Relaxed point defects in Sr2ZnMgSb2F2 (P-4m2)

Each is one defect in a periodic cell, named by the atoms that it adds and removes. Nearby atoms may have rearranged, and its site needn't be the most stable one. Unless it was free, the lattice is the bulk crystal's, which may come from another functional.

One F vacancy (F11Mg6Sb12Sr12Zn6, charge -1), relaxed in r2SCAN:
47
Lattice="-4.3619 8.7239 0 0 -4.3619 -9.5114 -8.7239 -8.7239 0" pbc="T T T"
F -8.759 -8.654 -9.495
F -10.921 -6.625 -9.488
F -4.381 -4.381 -9.507
F -6.492 -2.177 -9.502
F -4.37 -0.029 -9.508
Sr -8.845 -10.844 -8.286
Sr -8.757 -6.518 -8.158
Sr -4.367 -6.541 -8.224
Sr -4.365 -2.192 -8.193
Sr -8.615 -2.14 -8.195
Sr -4.377 2.141 -8.216
Sb -10.915 -4.102 -6.908
Sb -6.579 -8.612 -6.49
Sb -2.178 -4.389 -6.488
Sb -6.545 0.008 -6.466
Sb -6.577 -4.385 -6.425
Sb -2.17 -0.006 -6.438
Zn -10.914 -2.148 -4.94
Mg -4.183 4.305 -4.91
Mg -8.936 -4.535 -4.806
Mg -4.354 -4.4 -4.752
Zn -2.152 -2.212 -4.76
Mg -8.762 0.032 -4.756
Zn -10.778 -6.46 -4.71
Zn -6.587 -2.22 -4.738
Mg -4.351 -0.002 -4.742
Zn -6.537 2.186 -4.716
Mg -8.715 -8.587 -4.649
Zn -6.556 -6.51 -4.626
Sb -8.798 -2.231 -3.118
Sb -4.313 6.49 -3.124
Sb -4.359 -2.2 -3.044
Sb -8.675 2.18 -2.977
Sb -4.351 2.177 -3.038
Sb -8.526 -6.547 -2.688
Sr -10.909 -4.382 -1.334
Sr -6.543 -4.243 -1.308
Sr -6.53 -0.002 -1.3
Sr -2.2 -0.03 -1.288
Sr -6.512 4.351 -1.311
Sr -10.891 -0.116 -1.19
F -4.374 -4.37 -0.005
F -6.544 -2.136 0.001
F -8.657 -0.036 -0.04
F -2.258 2.175 -0.018
F -6.556 6.504 -0.019
F -4.461 8.577 -0.035

One Sb vacancy (F12Mg6Sb11Sr12Zn6, charge +3), relaxed in r2SCAN:
47
Lattice="-4.3619 8.7239 0 0 -4.3619 -9.5114 -8.7239 -8.7239 0" pbc="T T T"
F -8.689 -8.773 -9.482
F -4.392 -8.726 -9.478
F -8.701 -4.391 -9.476
F -4.39 -4.342 -9.494
F -10.875 -2.191 -9.457
F -6.548 -2.166 -9.477
F -2.177 -2.167 -9.439
Sr -8.69 -6.568 -8.282
Sr -4.372 -6.525 -8.27
Sr -4.375 2.185 -8.252
Sr -8.696 -10.946 -8.225
Sr -8.696 -2.191 -8.213
Sr -4.404 -2.14 -8.249
Sb -6.515 -8.743 -6.473
Sb -10.872 -4.418 -6.471
Sb -6.54 -4.438 -6.477
Sb -2.225 -4.341 -6.494
Sb -2.202 0.049 -6.489
Sb -6.547 0.075 -6.497
Zn -10.501 -2.216 -5.058
Zn -2.576 -2.146 -5.072
Mg -8.721 -8.69 -4.864
Zn -6.533 -2.184 -4.922
Mg -4.377 4.315 -4.876
Zn -6.497 -6.587 -4.66
Mg -8.674 -4.523 -4.714
Mg -4.406 -4.402 -4.704
Mg -8.674 0.032 -4.704
Mg -4.408 0.152 -4.727
Zn -6.59 2.221 -4.686
Zn -2.183 2.176 -4.638
Sb -8.749 -2.268 -3.042
Sb -4.316 -2.112 -3.05
Sb -4.377 2.36 -2.96
Sb -8.712 -6.725 -2.947
Sb -8.712 2.183 -2.946
Sr -10.826 -4.418 -1.176
Sr -6.529 -4.396 -1.246
Sr -10.823 0.029 -1.184
Sr -6.542 0.001 -1.243
Sr -2.25 0.07 -1.187
Sr -6.622 4.338 -1.188
F -10.932 -2.192 -0.069
F -2.137 -2.145 -0.091
F -4.361 4.439 -0.077
F -4.362 8.654 -0.058
F -6.529 -2.195 -0.032

One Sb vacancy (F12Mg6Sb11Sr12Zn6, charge -3, atomic moments summing to 0.6 μB), loosely relaxed in r2SCAN:
47
Lattice="-4.3619 8.7239 0 0 -4.3619 -9.5114 -8.7239 -8.7239 0" pbc="T T T"
F -2.263 -6.606 -9.473
Sr -8.773 -10.879 -8.253
Sr -8.777 -2.194 -8.267
Sr -4.378 2.182 -8.303
Sr -4.418 -6.561 -8.231
Sr -8.784 -6.522 -8.25
Sr -4.362 -2.208 -8.247
Sb -2.188 -4.422 -6.627
Sb -2.201 0.035 -6.626
Sb -6.606 -8.708 -6.532
Sb -10.967 -4.283 -6.53
Sb -6.552 -4.315 -6.486
Sb -6.54 -0.102 -6.484
Zn -6.517 2.164 -4.899
Zn -2.245 2.203 -4.945
Zn -6.609 -6.547 -4.829
Mg -8.81 -4.314 -4.824
Mg -4.229 -4.235 -4.802
Mg -8.795 -0.066 -4.838
Mg -4.226 -0.15 -4.796
Mg -8.895 -9.021 -4.737
Mg -4.518 4.659 -4.734
Zn -6.523 -2.201 -4.64
Zn -11.227 -2.162 -4.393
Sb -8.806 -6.585 -3.155
Sb -4.374 2.202 -3.169
Sb -8.731 2.173 -3.147
Sb -8.764 -2.191 -3.043
Sb -4.378 -2.18 -2.961
Zn -4.512 6.54 -2.819
Sr -10.98 -4.333 -1.35
Sr -10.976 -0.005 -1.394
Sr -6.564 -0.007 -1.366
Sr -6.574 -4.336 -1.343
Sr -2.2 -0.073 -1.296
Sr -6.556 4.378 -1.339
F -6.577 -6.524 -0.09
F -8.762 -4.367 -0.087
F -10.912 -2.133 -0.082
F -8.759 0.012 -0.071
F -6.561 2.168 -0.056
F -2.211 2.19 -0.082
F -8.742 -8.679 -0.046
F -4.409 -4.405 -0.031
F -6.601 -2.145 -0.006
F -4.431 -0.007 -0.038
F -4.404 4.296 -0.03

One Sb vacancy (F12Mg6Sb11Sr12Zn6, charge +1), loosely relaxed in r2SCAN:
47
Lattice="-4.3619 8.7239 0 0 -4.3619 -9.5114 -8.7239 -8.7239 0" pbc="T T T"
F -4.386 -8.73 -9.491
F -8.71 -4.375 -9.494
F -4.38 -4.345 -9.493
F -10.876 -2.192 -9.495
F -6.549 -2.164 -9.473
F -2.172 -2.172 -9.473
Sr -8.708 -6.565 -8.254
Sr -8.697 -10.941 -8.239
Sr -4.371 -6.531 -8.247
Sr -8.725 -2.19 -8.18
Sr -4.373 -2.146 -8.218
Sr -4.354 2.186 -8.204
Sb -6.562 -8.723 -6.486
Sb -10.929 -4.402 -6.478
Sb -6.537 -4.399 -6.477
Sb -2.153 -4.352 -6.506
Sb -6.542 0.033 -6.481
Sb -2.139 0.04 -6.483
Zn -2.301 -2.16 -4.958
Zn -10.814 -2.202 -4.92
Mg -4.357 -4.363 -4.757
Zn -6.552 -2.186 -4.801
Mg -8.725 -0.006 -4.76
Zn -6.565 -6.602 -4.716
Mg -8.73 -4.474 -4.737
Mg -4.354 0.106 -4.746
Zn -6.53 2.241 -4.74
Zn -2.17 2.179 -4.705
Mg -8.713 -9.17 -4.632
Mg -4.363 4.794 -4.638
Sb -8.774 -2.228 -3.059
Sb -4.297 -2.125 -3.062
Sb -8.722 -6.769 -3.023
Sb -8.715 2.171 -3.019
Sb -4.361 2.383 -3.044
Sr -6.536 -4.387 -1.284
Sr -6.534 0.02 -1.268
Sr -10.847 -4.407 -1.236
Sr -10.836 0.013 -1.245
Sr -2.24 0.046 -1.231
Sr -6.601 4.332 -1.219
F -10.949 -2.195 -0.079
F -4.355 4.433 -0.062
F -6.488 6.561 -0.071
F -4.36 8.641 -0.083
F -8.701 -4.405 -0.003
F -6.531 -2.176 -0.033

One Sb vacancy (F12Mg6Sb11Sr12Zn6, charge -1), loosely relaxed in r2SCAN:
47
Lattice="-4.3619 8.7239 0 0 -4.3619 -9.5114 -8.7239 -8.7239 0" pbc="T T T"
F -6.547 -6.531 -9.465
F -6.536 -2.134 -9.509
Sr -8.718 -10.954 -8.258
Sr -8.743 -6.568 -8.193
Sr -4.359 -6.53 -8.222
Sr -8.753 -2.188 -8.194
Sr -4.326 -2.133 -8.246
Sr -4.333 2.182 -8.187
Sb -6.574 -8.775 -6.482
Sb -6.544 -4.353 -6.523
Sb -10.924 -4.322 -6.459
Sb -2.159 -4.311 -6.476
Sb -2.156 -0.062 -6.466
Sb -6.531 0.013 -6.536
Zn -10.911 -6.555 -4.871
Zn -6.577 -6.603 -4.821
Mg -8.741 -4.406 -4.785
Mg -4.348 -4.309 -4.794
Zn -6.551 -2.182 -4.826
Mg -8.735 -0.045 -4.8
Mg -4.348 0.031 -4.777
Zn -6.503 2.242 -4.816
Mg -8.72 -9.227 -4.585
Mg -4.36 4.853 -4.577
Zn -10.994 -2.175 -4.314
Zn -2.081 -2.186 -4.294
Sb -8.733 -6.718 -3.114
Sb -8.72 2.189 -3.094
Sb -4.346 2.349 -3.097
Sb -8.599 -2.235 -3.028
Sb -4.491 -2.14 -3.03
Sr -10.832 -4.378 -1.332
Sr -6.536 -4.381 -1.256
Sr -10.837 -0.018 -1.333
Sr -6.548 0.03 -1.254
Sr -2.235 0.001 -1.326
Sr -6.597 4.366 -1.312
F -10.925 -2.195 -0.1
F -2.136 -2.171 -0.094
F -2.164 2.184 -0.055
F -4.343 4.462 -0.136
F -4.359 8.614 -0.136
F -8.725 -4.402 -0.018
F -8.728 -0.018 -0.008
F -4.365 0.017 -0.016
F -10.89 2.147 -0.034
F -8.727 4.352 -0.01

One Sb vacancy (F12Mg6Sb11Sr12Zn6, charge +2, atomic moments summing to 0.3 μB), loosely relaxed in r2SCAN:
47
Lattice="-4.3619 8.7239 0 0 -4.3619 -9.5114 -8.7239 -8.7239 0" pbc="T T T"
F -8.695 -8.767 -9.503
F -4.39 -8.728 -9.487
F -8.707 -4.386 -9.48
F -4.386 -4.343 -9.495
F -10.876 -2.192 -9.47
F -6.548 -2.163 -9.469
F -2.177 -2.169 -9.454
Sr -8.695 -6.568 -8.26
Sr -4.375 -6.53 -8.26
Sr -8.699 -10.941 -8.231
Sr -8.71 -2.191 -8.193
Sr -4.39 -2.143 -8.225
Sr -4.369 2.189 -8.226
Sb -6.561 -8.733 -6.463
Sb -10.923 -4.399 -6.467
Sb -6.54 -4.418 -6.483
Sb -2.171 -4.355 -6.484
Sb -2.148 0.036 -6.482
Sb -6.542 0.057 -6.495
Zn -10.648 -2.207 -4.994
Zn -2.442 -2.164 -5.017
Zn -6.544 -2.187 -4.868
Mg -8.72 -8.994 -4.725
Zn -6.521 -6.596 -4.695
Mg -8.703 -4.504 -4.73
Mg -4.383 -4.389 -4.734
Mg -8.697 0.019 -4.732
Mg -4.378 0.133 -4.743
Zn -6.558 2.232 -4.708
Zn -2.175 2.177 -4.68
Mg -4.372 4.619 -4.735
Sb -8.765 -2.253 -3.056
Sb -4.311 -2.127 -3.062
Sb -8.707 -6.765 -3.009
Sb -8.708 2.181 -2.984
Sb -4.376 2.402 -3.02
Sr -6.53 -4.399 -1.271
Sr -6.542 0.018 -1.255
Sr -10.84 -4.415 -1.208
Sr -10.826 0.025 -1.217
Sr -2.244 0.063 -1.215
Sr -6.61 4.332 -1.203
F -10.937 -2.193 -0.072
F -2.136 -2.151 -0.086
F -4.358 4.438 -0.065
F -4.36 8.651 -0.07
F -6.531 -2.188 -0.039

One Sb vacancy (F12Mg6Sb11Sr12Zn6, charge -2, atomic moments summing to 0.3 μB), relaxed in r2SCAN:
47
Lattice="-4.3619 8.7239 0 0 -4.3619 -9.5114 -8.7239 -8.7239 0" pbc="T T T"
F -6.564 -6.531 -9.469
F -6.539 -2.174 -9.508
Sr -8.726 -10.932 -8.237
Sr -4.351 -6.552 -8.238
Sr -8.763 -6.546 -8.212
Sr -8.762 -2.194 -8.181
Sr -4.322 -2.153 -8.245
Sr -4.333 2.178 -8.223
Sb -2.132 -4.398 -6.604
Sb -2.136 0.006 -6.573
Sb -6.618 -8.752 -6.477
Sb -6.518 -4.356 -6.516
Sb -10.968 -4.301 -6.467
Sb -6.488 -0.017 -6.518
Zn -10.887 -6.541 -4.891
Zn -6.557 -6.563 -4.83
Mg -8.741 -4.362 -4.807
Mg -4.226 -4.259 -4.8
Zn -6.555 -2.187 -4.817
Mg -4.228 -0.063 -4.762
Mg -8.734 -0.038 -4.833
Zn -6.444 2.213 -4.848
Mg -8.838 -9.129 -4.574
Mg -4.482 4.757 -4.589
Zn -11.114 -2.169 -4.32
Zn -1.925 -2.183 -3.727
Sb -8.706 -6.627 -3.111
Sb -8.692 2.195 -3.117
Sb -4.314 2.257 -3.108
Sb -8.631 -2.198 -3.031
Sb -4.554 -2.178 -2.963
Sr -10.852 -4.362 -1.363
Sr -10.858 0.01 -1.389
Sr -6.553 -4.378 -1.278
Sr -6.558 0.016 -1.275
Sr -2.215 0.011 -1.287
Sr -6.585 4.315 -1.309
F -10.943 -2.16 -0.159
F -13.059 -0.085 -0.148
F -2.161 2.215 -0.056
F -4.344 4.434 -0.148
F -6.507 6.507 -0.115
F -8.731 -4.386 -0.042
F -8.751 -0.003 -0.026
F -4.387 0.008 -0.023
F -10.898 2.157 -0.042
F -8.746 4.319 -0.006

One Sb vacancy (F12Mg6Sb11Sr12Zn6, charge -4, atomic moments summing to 0.3 μB), loosely relaxed in r2SCAN:
47
Lattice="-4.3619 8.7239 0 0 -4.3619 -9.5114 -8.7239 -8.7239 0" pbc="T T T"
F -6.616 2.103 -9.483
Sr -4.409 -6.559 -8.25
Sr -8.796 -6.526 -8.278
Sr -8.778 -2.192 -8.271
Sr -4.37 2.164 -8.299
Sr -8.768 -10.874 -8.216
Sr -4.35 -2.216 -8.232
Sb -10.973 -4.344 -6.651
Sb -6.619 -8.661 -6.599
Sb -2.143 -4.438 -6.611
Sb -2.157 0.014 -6.619
Sb -6.561 -4.301 -6.487
Sb -6.533 -0.1 -6.487
Zn -10.966 -6.519 -4.988
Zn -6.631 -6.538 -4.86
Mg -8.877 -4.242 -4.856
Mg -8.837 -0.068 -4.859
Zn -6.502 2.152 -4.885
Mg -4.23 -4.255 -4.814
Mg -4.212 -0.188 -4.796
Mg -8.813 -8.972 -4.658
Mg -4.416 4.638 -4.684
Zn -6.513 -2.204 -4.64
Zn -11.295 -2.132 -4.03
Sb -8.809 -6.491 -3.165
Sb -4.36 2.128 -3.171
Sb -8.749 2.168 -3.143
Sb -8.732 -2.151 -3.016
Sb -4.374 -2.225 -2.939
Zn -4.629 6.542 -2.832
Sr -11.003 -4.353 -1.395
Sr -11.012 0.009 -1.384
Sr -6.554 -0.002 -1.386
Sr -6.54 4.357 -1.369
Sr -6.585 -4.328 -1.345
Sr -2.188 -0.058 -1.328
F -6.584 -6.5 -0.09
F -8.776 -4.367 -0.095
F -10.93 -2.17 -0.118
F -8.746 0.024 -0.092
F -6.549 2.16 -0.062
F -2.209 2.186 -0.067
F -4.398 -4.415 -0.047
F -6.594 -2.119 -0.034
F -4.421 -0.007 -0.042
F -0.04 0.056 -0.043
F -4.4 4.28 -0.031

One Mg vacancy (F12Mg5Sb12Sr12Zn6, charge -2), relaxed in r2SCAN:
47
Lattice="-4.3619 8.7239 0 0 -4.3619 -9.5114 -8.7239 -8.7239 0" pbc="T T T"
F -6.533 -6.528 -9.507
F -6.531 -2.192 -9.509
F -8.72 -0.022 -9.506
F -4.359 -0.015 -9.485
F -6.533 2.173 -9.51
Sr -8.739 -10.909 -8.183
Sr -8.749 -6.521 -8.22
Sr -4.339 -6.543 -8.206
Sr -8.736 -2.208 -8.223
Sr -4.337 -2.211 -8.215
Sr -4.359 2.202 -8.193
Sb -6.572 -8.71 -6.481
Sb -6.544 -4.359 -6.495
Sb -2.099 -4.372 -6.503
Sb -10.989 -4.35 -6.505
Sb -6.514 -0.013 -6.471
Sb -2.186 0.006 -6.477
Mg -4.297 -4.385 -4.832
Mg -8.792 -4.347 -4.833
Zn -11.054 -2.296 -4.756
Zn -2.05 -2.309 -4.764
Mg -8.728 -0.005 -4.772
Zn -6.394 2.296 -4.753
Zn -2.316 2.302 -4.761
Mg -8.757 -8.738 -4.701
Zn -6.556 -6.523 -4.736
Zn -6.53 -2.196 -4.722
Mg -4.332 0.005 -4.698
Sb -8.737 -6.492 -3.042
Sb -8.739 -2.196 -3.041
Sb -4.335 -2.241 -3.037
Sb -8.71 2.188 -3.041
Sb -4.351 2.212 -3.012
Sb -4.364 6.496 -3.019
Sr -10.935 -4.357 -1.315
Sr -6.545 -4.354 -1.275
Sr -10.937 0.006 -1.301
Sr -6.512 -0.002 -1.314
Sr -2.173 -0.006 -1.301
Sr -6.501 4.345 -1.308
F -6.544 -6.521 -0.001
F -8.74 -4.36 -0.003
F -10.903 -2.161 -0.011
F -8.72 -0.007 -0.043
F -4.37 -0.044 -0.005
F -0.009 0.015 -0.011
F -2.168 2.193 -0.004

One Zn vacancy (F12Mg6Sb12Sr12Zn5, charge -2), loosely relaxed in r2SCAN:
47
Lattice="-4.3619 8.7239 0 0 -4.3619 -9.5114 -8.7239 -8.7239 0" pbc="T T T"
F -0.019 -4.364 -9.51
F -4.365 -0.041 -9.492
F -6.563 2.19 -9.441
Sr -8.714 -6.535 -8.26
Sr -8.697 -10.915 -8.207
Sr -4.384 -6.517 -8.184
Sr -8.752 -2.155 -8.223
Sr -4.362 -2.189 -8.217
Sr -4.345 2.168 -8.224
Sb -6.551 -8.656 -6.607
Sb -10.91 -4.425 -6.61
Sb -6.587 -4.249 -6.466
Sb -2.142 -0.095 -6.465
Sb -2.136 -4.352 -6.44
Sb -6.571 -0.003 -6.43
Zn -10.85 -6.569 -4.869
Zn -6.586 -6.511 -4.869
Mg -8.578 -8.87 -4.755
Mg -4.382 -4.336 -4.765
Mg -8.875 -4.22 -4.756
Mg -8.896 -0.126 -4.753
Mg -4.345 -0.022 -4.775
Mg -4.198 4.483 -4.758
Zn -6.547 2.188 -4.74
Zn -6.6 -2.151 -4.632
Zn -2.137 -2.212 -4.637
Sb -8.717 -6.545 -3.114
Sb -8.753 2.168 -3.085
Sb -4.328 2.193 -3.093
Sb -4.363 -2.167 -2.999
Sb -8.708 -2.166 -2.922
Sb -4.373 6.517 -2.94
Sr -10.896 -4.379 -1.313
Sr -6.553 -4.327 -1.271
Sr -10.908 -0.028 -1.282
Sr -6.546 0.024 -1.32
Sr -2.164 -0.018 -1.291
Sr -6.531 4.383 -1.291
F -6.543 -6.531 -0.034
F -8.741 -4.405 -0.014
F -4.35 -4.352 -0.021
F -10.902 -2.228 -0.019
F -6.495 -2.096 -0.005
F -8.712 0.038 -0.019
F -4.363 0.011 -0.001
F -6.537 2.209 -0.021
F -2.167 2.174 -0.005

One interstitial F atom (F13Mg6Sb12Sr12Zn6, charge +1), loosely relaxed in r2SCAN:
49
Lattice="-4.3619 8.7239 0 0 -4.3619 -9.5114 -8.7239 -8.7239 0" pbc="T T T"
F -4.321 -4.417 -9.488
F -8.701 -0.038 -9.488
F -10.882 -6.606 -9.432
F -6.516 -6.579 -9.433
F -8.726 -4.413 -9.434
F -10.838 -2.22 -9.426
F -6.511 2.139 -9.445
F -4.286 4.153 -9.205
Sr -8.718 -10.971 -8.317
Sr -4.351 -2.218 -8.267
Sr -8.716 -6.607 -8.199
Sr -4.329 -6.579 -8.199
Sr -8.681 -2.209 -8.223
Sr -4.361 2.029 -8.118
Sb -6.519 -8.848 -6.513
Sb -6.472 -4.362 -6.51
Sb -2.152 -4.389 -6.463
Sb -6.568 -0.058 -6.468
Sb -2.274 -0.145 -6.528
Sb -10.784 -4.508 -6.249
Mg -8.756 -8.811 -4.897
Zn -6.552 -6.579 -4.854
Mg -8.513 -3.98 -4.8
Zn -2.518 1.938 -4.844
Mg -4.347 -4.353 -4.712
Zn -2.215 -2.23 -4.698
Mg -4.419 -0.088 -4.71
Mg -8.745 -0.027 -4.72
Zn -6.612 2.158 -4.734
Mg -4.391 4.372 -4.673
Zn -10.881 -2.178 -4.592
Zn -6.462 -2.123 -4.632
Sb -8.983 -6.353 -3.495
Sb -4.458 2.13 -3.001
Sb -8.853 2.169 -3.011
Sb -4.37 6.617 -2.969
Sb -4.329 -2.195 -2.92
Sb -8.672 -2.114 -2.88
F -8.601 -7.259 -1.492
Sr -10.925 -4.35 -1.256
Sr -6.548 4.351 -1.261
Sr -6.505 -4.383 -1.203
Sr -6.53 -0.035 -1.194
Sr -10.939 -0.041 -1.143
Sr -2.06 -0.026 -1.146
F -8.723 -4.437 -0.041
F -6.538 2.175 -0.009
F -2.185 2.187 -0.022
F -4.383 4.319 -0.017

One interstitial F atom (F13Mg6Sb12Sr12Zn6, charge -1), loosely relaxed in r2SCAN:
49
Lattice="-4.3619 8.7239 0 0 -4.3619 -9.5114 -8.7239 -8.7239 0" pbc="T T T"
F -10.876 -6.542 -9.488
F -6.535 -6.525 -9.492
F -2.191 -6.526 -9.499
F -8.707 -4.373 -9.508
F -6.527 -2.162 -9.488
F -4.369 -0.016 -9.491
F -4.377 4.342 -9.504
Sr -8.735 -10.908 -8.333
Sr -8.716 -6.551 -8.202
Sr -4.363 -6.538 -8.227
Sr -8.72 -2.183 -8.215
Sr -4.356 -2.177 -8.209
Sr -4.365 2.192 -8.223
Sb -6.433 -8.674 -6.491
Sb -10.786 -4.398 -6.486
Sb -6.55 -4.362 -6.462
Sb -2.295 -4.402 -6.492
Sb -6.536 0.015 -6.473
Sb -2.293 0.044 -6.485
F -8.724 -10.904 -6.003
Mg -8.727 -9.062 -4.981
Mg -4.358 4.695 -4.984
Zn -6.555 -2.171 -4.783
Zn -2.18 2.183 -4.751
Zn -6.536 -6.585 -4.733
Mg -8.685 -4.415 -4.692
Mg -4.41 -4.381 -4.717
Zn -10.765 -2.193 -4.694
Zn -2.317 -2.171 -4.698
Mg -8.679 0.019 -4.72
Mg -4.404 0.05 -4.7
Zn -6.548 2.228 -4.741
Sb -8.707 -6.635 -3.074
Sb -4.374 2.272 -3.084
Sb -8.658 -2.188 -2.992
Sb -4.429 -2.178 -2.996
Sb -8.717 2.181 -2.989
Sb -4.354 6.544 -2.894
Sr -10.921 -4.36 -1.295
Sr -6.536 -4.373 -1.258
Sr -10.895 -0.023 -1.268
Sr -6.527 0.026 -1.254
Sr -2.196 0.002 -1.309
Sr -6.523 4.371 -1.27
F -8.731 -4.354 -0.017
F -4.372 0.004 -0.011
F -10.876 2.185 -0.008
F -2.205 2.187 -0.038
F -8.716 4.35 -0.003

One interstitial Sb atom (F12Mg6Sb13Sr12Zn6, charge +1), relaxed in r2SCAN:
49
Lattice="-4.3619 8.7239 0 0 -4.3619 -9.5114 -8.7239 -8.7239 0" pbc="T T T"
F -8.665 -8.756 -9.469
F -2.234 -6.559 -9.471
F -10.851 -6.531 -9.478
F -0.003 -4.363 -9.505
F -8.661 -4.335 -9.472
F -4.431 -4.342 -9.461
F -8.767 -0.046 -9.458
F -4.384 -0.038 -9.497
F -6.54 -2.233 -9.37
F -10.87 -2.121 -9.375
F -2.197 -2.186 -9.305
Sr -8.67 -6.524 -8.282
Sr -4.403 -6.541 -8.26
Sr -4.372 2.172 -8.305
Sr -8.696 -10.91 -8.204
Sr -8.7 -2.186 -8.131
Sr -4.409 -2.195 -8.12
Sb -6.551 -8.533 -6.564
Sb -10.899 -4.538 -6.601
Sb -2.181 -4.535 -6.592
Sb -6.547 0.117 -6.551
Sb -2.174 0.184 -6.608
Sb -6.555 -4.496 -6.509
Zn -10.902 -2.182 -5.568
Zn -2.188 -2.172 -5.567
Zn -6.56 -2.182 -5.183
Mg -4.35 -4.42 -4.768
Mg -8.729 0.052 -4.767
Mg -4.351 0.07 -4.782
Mg -8.751 -4.436 -4.742
Mg -4.354 4.453 -4.651
Mg -8.736 -8.812 -4.631
Zn -6.573 -6.548 -4.575
Zn -6.521 2.199 -4.628
Zn -2.185 2.177 -4.615
Sb -11.558 -2.189 -3.115
Sb -8.426 -2.188 -3.062
Sb -4.627 -2.176 -3.081
Sb -1.493 -2.198 -3.116
Sb -8.708 2.182 -2.956
Sb -4.349 2.215 -2.964
Sb -8.755 -6.577 -2.929
Sr -6.525 -4.4 -1.199
Sr -6.531 0.051 -1.225
Sr -10.833 0.107 -1.055
Sr -2.25 0.086 -1.051
Sr -6.601 4.247 -1.054
Sr -10.864 -4.457 -1.022
F -6.528 -2.161 -0.042

One interstitial Sb atom (F12Mg6Sb13Sr12Zn6, charge +3), relaxed in r2SCAN:
49
Lattice="-4.3619 8.7239 0 0 -4.3619 -9.5114 -8.7239 -8.7239 0" pbc="T T T"
F -6.52 -6.559 -9.477
F -8.75 -4.388 -9.458
F -4.357 -4.387 -9.471
F -8.73 -0.013 -9.461
F -6.556 -2.164 -9.432
Sr -8.749 -10.971 -9.02
Sr -8.728 -6.563 -8.277
Sr -4.346 -6.545 -8.256
Sr -4.363 -2.155 -8.269
Sr -4.368 2.183 -8.292
Sr -8.727 -2.195 -8.201
Sb -6.54 0.053 -6.557
Sb -6.527 -4.421 -6.52
Sb -2.168 -4.37 -6.486
Sb -6.53 -8.667 -6.4
Sb -10.937 -4.449 -6.366
Sb -2.172 0.11 -6.394
Sb -8.637 -10.909 -6.019
Zn -6.516 -2.179 -4.922
Mg -8.637 -4.361 -4.729
Mg -4.389 -4.393 -4.732
Zn -2.507 -2.146 -4.716
Mg -8.622 0.034 -4.718
Mg -4.458 0.038 -4.737
Zn -6.581 2.131 -4.709
Mg -8.717 -8.379 -4.649
Zn -6.479 -6.472 -4.629
Zn -10.569 -2.159 -4.578
Mg -4.446 4.044 -4.627
Zn -2.236 2.184 -4.463
Sb -4.378 6.572 -3.148
Sb -8.531 -2.167 -2.986
Sb -4.479 -2.178 -3.01
Sb -8.677 2.187 -2.966
Sb -8.698 -6.424 -2.873
Sb -4.462 2.074 -2.855
Sr -10.951 -4.289 -1.351
Sr -2.303 -0.074 -1.353
Sr -10.773 -0.044 -1.366
Sr -6.449 -4.324 -1.264
Sr -6.59 4.331 -1.215
Sr -6.558 0.003 -1.142
F -4.363 8.54 -0.245
F -8.742 -4.281 -0.087
F -10.914 -2.164 -0.071
F -2.174 -2.178 -0.073
F -10.778 2.151 -0.082
F -2.311 2.205 -0.149
F -4.36 4.415 -0.058

One interstitial Sb atom (F12Mg6Sb13Sr12Zn6, charge -1), loosely relaxed in r2SCAN:
49
Lattice="-4.3619 8.7239 0 0 -4.3619 -9.5114 -8.7239 -8.7239 0" pbc="T T T"
F -4.425 -4.396 -9.5
F -8.774 -4.335 -9.503
Sr -8.812 -10.862 -8.527
Sr -4.481 2.105 -8.493
Sr -8.673 -6.593 -8.425
Sr -8.71 -2.076 -8.366
Sr -4.411 -2.21 -8.252
Sr -4.414 -6.523 -8.156
Sb -2.175 -4.408 -6.559
Sb -6.571 0.005 -6.571
Sb -6.646 -4.294 -6.523
Sb -2.179 -0.36 -6.525
Sb -6.607 -8.498 -6.365
Sb -10.966 -5.913 -6.403
Sb -11.004 -3.079 -6.447
Mg -8.941 -4.356 -4.895
Zn -6.586 -2.148 -4.867
Mg -4.356 0.027 -4.862
Zn -6.58 2.179 -4.925
Mg -4.284 4.346 -4.883
Mg -4.395 -4.348 -4.84
Mg -8.71 0.027 -4.77
Mg -8.845 -8.696 -4.727
Zn -6.592 -6.38 -4.75
Zn -2.201 -2.341 -4.748
Zn -10.953 -1.825 -4.224
Zn -2.245 2.028 -4.009
Sb -4.433 -2.164 -3.087
Sb -8.617 -2.156 -2.979
Sb -8.699 2.221 -3.046
Sb -4.615 2.15 -2.967
Sb -8.649 -6.511 -2.882
Sb -4.519 6.528 -2.912
Sr -10.975 -4.359 -1.365
Sr -6.499 -4.308 -1.388
Sr -10.896 0.027 -1.304
Sr -6.568 0.003 -1.263
Sr -2.296 -0.031 -1.298
Sr -6.635 4.371 -1.328
F -10.921 -2.203 -0.172
F -6.511 -6.456 -0.148
F -8.742 -4.332 -0.128
F -2.314 2.173 -0.134
F -4.425 4.274 -0.08
F -4.416 -4.288 -0.032
F -6.475 -2.177 -0.024
F -2.342 -2.179 -0.041
F -0.031 -0.025 -0.04
F -6.55 2.202 -0.018
